Crystal record: Cu2PN2Br (P-6m2)

This crystal was built from Cu2VN2Br (P-6m2; itself a randomly generated crystal) by replacing V by P.

Method
Structure relaxed by LDA in the program VASP. Relaxed separately: the machine-learned potential SevenNet-l3i5.

Computing times, on virtual CPUs of a shared server
Method | k-points | One run
LDA (VASP) | 16×16×5 | 2.6 min on 1 CPU
SevenNet-l3i5 | n/a | under 1 s on 1 CPU
One run is the wall time to compute the 6-atom cell from scratch, at fixed geometry with those k-points, plus any analysis of its bands, orbitals and charges, which differs between methods.

A machine-learned potential finds that this structure, once disturbed, distorts and gains at least 670 meV per atom. The density of states is a broadened average over interpolated bands, and can be 20% or more from the value at the Fermi level itself. The formation energy's elemental references include the Br2 molecule and orthorhombic P.

Structure
The crystal is hexagonal (P-6m2). Its primitive cell in POSCAR format:
Cu2PN2Br
1.0
2.7882 0 0
-1.3941 2.4147 0
0 0 10.0377
N P Cu Br
2 1 2 1
Direct
0.6667 0.3333 0.3836
0.6667 0.3333 0.6164
0 0 0.5
0.3333 0.6667 0.2414
0.3333 0.6667 0.7586
0.3333 0.6667 0

Stability
At 0 K, SevenNet-l3i5 finds it unstable, with imaginary vibration at the zone centre (down to 451i cm⁻¹). In LDA it is unstable against its elements.

Properties
Formation energy (eV/atom): LDA gives 0.470, SevenNet-l3i5 gives 0.819
Volume per atom (Å³): LDA gives 11.26, SevenNet-l3i5 gives 11.73
Density of states at E_F (states/eV per atom): LDA gives 0.26

It has no band gap in LDA.